Relaxed structures from a DFT study of the 180° domain wall on (10-10) in wurtzite Al0.750Sc0.250N

They can include metastable forms and reference structures, such as a clean host or a free molecule. Learned potentials proposed many of the starting structures, and made any amorphous part.

The alloy with the wall at one place (81 Al, 108 N and 27 Sc atoms), relaxed in r2SCAN+rVV10:
216
Lattice="9.9863 0 0 0 9.6668 0 -0.0103 1.5766 25.132" pbc="T T T"
Al 4.628 2.373 0.94
N 2.71 2.509 0.883
N 7.749 2.504 0.893
N 2.62 8.6 0.871
N 7.704 8.604 0.87
Al 4.619 8.704 0.928
Al 9.66 2.405 0.977
Al 9.69 5.531 1.043
Al 4.67 5.574 1.008
Sc 9.81 8.679 0.955
N 2.781 5.571 1.113
N 7.773 5.579 1.087
N 5.081 0.705 1.707
Sc 2.212 0.742 1.814
Sc 7.221 0.703 1.766
N 0.085 0.821 1.921
N 5.253 3.947 1.859
N 0.264 3.952 1.874
Al 2.153 4.003 1.86
Al 7.158 4 1.859
Al 7.152 7.139 1.91
N 5.23 7.157 1.894
N 0.314 6.988 2.03
Al 2.185 7.095 1.967
N 2.756 4.07 3.631
N 7.763 4.077 3.649
Sc 4.752 0.666 3.743
Al 4.641 4.018 3.698
Al 9.65 3.987 3.693
Al 4.653 7.097 3.725
N 7.766 7.135 3.743
N 2.699 0.578 3.772
N 7.672 0.596 3.801
Al 9.6 0.695 3.757
Al 9.656 7.101 3.788
N 2.742 7.161 3.795
N 0.105 2.346 4.557
Al 2.168 5.54 4.636
N 5.258 5.545 4.64
Al 7.16 5.57 4.63
N 5.346 8.579 4.578
Sc 2.246 2.355 4.659
Sc 7.209 2.398 4.704
N 5.051 2.486 4.73
N 0.253 5.526 4.706
N 0.18 8.741 4.68
Al 2.109 8.733 4.678
Al 7.206 8.669 4.675
N 2.816 5.374 6.408
Al 4.703 5.462 6.488
N 7.706 5.497 6.473
Al 9.615 5.549 6.516
Sc 4.792 8.72 6.513
Al 9.586 8.708 6.537
N 2.713 8.849 6.457
Sc 9.779 2.338 6.608
Al 4.606 2.391 6.574
N 7.642 8.727 6.563
N 2.649 2.288 6.698
N 7.735 2.363 6.667
N 5.304 0.847 7.361
Al 7.183 0.752 7.443
N 0.107 7.132 7.441
Sc 2.196 7.106 7.404
N 0.237 0.515 7.501
Al 2.128 0.643 7.489
Al 2.184 3.946 7.469
N 5.246 3.935 7.467
Al 7.143 3.945 7.477
N 0.299 4.126 7.534
N 5.244 6.966 7.535
Al 7.165 7.049 7.454
N 7.734 0.824 9.246
N 2.812 3.84 9.222
N 7.744 6.968 9.245
N 2.611 0.661 9.334
Sc 4.703 0.703 9.316
Al 9.655 0.69 9.277
Al 4.687 3.938 9.287
N 7.718 3.941 9.286
Al 9.629 3.99 9.292
Al 4.688 7.107 9.346
Al 9.628 7.077 9.297
N 2.788 7.247 9.346
N 0.25 2.339 10.028
Al 2.146 2.328 10.117
N 5.28 2.43 10.242
Al 7.168 2.37 10.196
Al 7.124 5.47 10.211
Al 2.091 8.745 10.233
Sc 7.324 8.736 10.25
N 0.2 5.533 10.273
Sc 2.278 5.511 10.311
N 5.164 5.522 10.265
N 5.262 8.633 10.295
N 0.119 8.725 10.263
N 2.698 2.478 11.937
N 7.653 2.304 12.035
Al 4.646 2.394 11.996
N 7.771 5.403 11.984
N 2.731 8.63 11.997
Sc 9.736 2.309 12.06
Al 9.657 5.533 12.1
Al 4.666 5.554 12.127
Al 4.639 8.698 12.064
Al 9.683 8.761 12.169
N 7.797 8.896 12.246
N 2.775 5.548 12.334
N 5.299 3.932 12.828
Al 7.178 3.893 12.931
Al 2.142 3.934 13.04
N 0.189 7.133 13.041
Sc 7.25 7.094 13.048
Al 2.131 7.172 13.032
N 5.177 7.166 13.013
Sc 2.365 10.377 13.037
N 5.083 10.399 12.995
Al 7.093 10.456 13.01
N 0.245 4.035 13.102
N 0.311 10.273 13.087
N 2.724 3.71 14.802
Sc 4.774 3.807 14.789
N 7.651 3.926 14.83
Al 4.614 7.259 14.816
N 2.715 7.356 14.814
N 7.785 10.557 14.762
Al 9.633 3.946 14.914
Al 9.714 7.091 14.935
Al 4.646 10.336 14.941
Al 9.669 10.407 14.858
N 7.841 6.963 14.999
N 2.771 10.369 15.077
N 5.087 5.642 15.644
Sc 2.394 5.524 15.736
N 5.205 8.763 15.748
N 0.211 2.315 15.771
Al 2.148 2.276 15.823
Al 7.186 2.331 15.769
N 0.291 5.504 15.79
Al 7.08 5.479 15.771
N 0.146 8.784 15.801
Al 2.138 8.807 15.822
Sc 7.328 8.79 15.753
N 5.285 2.144 15.858
N 7.251 2.385 17.647
N 7.129 5.366 17.63
Al 5.332 2.232 17.734
Al 0.309 2.301 17.681
N 2.23 2.298 17.726
Al 0.406 5.497 17.665
Sc 5.036 5.475 17.707
Al 0.337 8.771 17.716
N 2.25 8.767 17.729
Al 5.258 8.813 17.661
N 7.151 8.774 17.752
N 2.397 5.49 17.852
N 9.698 3.928 18.432
Al 7.8 3.903 18.54
N 9.838 7.109 18.464
N 4.691 7.298 18.544
Sc 7.756 7.058 18.577
Al 2.805 7.197 18.64
Al 2.814 10.378 18.615
N 9.85 10.369 18.648
N 4.7 3.681 18.706
Al 2.825 3.804 18.687
N 4.75 10.351 18.659
Sc 7.774 10.409 18.705
N 2.275 3.849 20.488
Al 5.347 3.803 20.471
Sc 0.203 3.872 20.466
N 7.316 3.873 20.45
Sc 0.278 7.157 20.508
N 2.412 7.163 20.517
Sc 5.213 7.198 20.516
Al 0.359 10.379 20.515
N 2.265 10.397 20.462
N 7.349 7.142 20.636
Al 5.273 10.398 20.551
N 7.151 10.392 20.663
Al 2.827 5.447 21.335
N 4.705 5.364 21.269
Al 2.845 2.299 21.427
Al 7.8 5.479 21.441
Al 2.824 8.834 21.398
N 9.691 8.875 21.444
N 9.678 2.187 21.482
N 4.754 2.3 21.472
Al 7.786 2.28 21.494
Al 7.794 8.815 21.46
N 4.688 8.91 21.527
N 9.687 5.513 21.571
N 2.18 8.904 23.143
N 2.289 5.401 23.16
N 7.257 5.381 23.215
Al 0.315 8.819 23.225
N 7.19 8.879 23.224
Al 0.331 2.288 23.263
N 2.226 2.291 23.258
Al 5.322 2.264 23.315
N 7.229 2.317 23.332
Al 0.365 5.472 23.316
Sc 5.198 5.469 23.266
Al 5.303 8.84 23.31
Al 2.791 3.869 24.13
Al 2.8 10.366 24.104
Al 7.817 10.368 24.127
N 9.72 10.374 24.051
N 4.691 3.761 24.217
Al 7.852 3.902 24.151
N 9.794 3.883 24.191
Sc 7.726 7.146 24.175
Sc 2.61 7.19 24.201
N 9.969 7.157 24.235
N 4.711 10.373 24.184
N 4.83 7.269 24.254
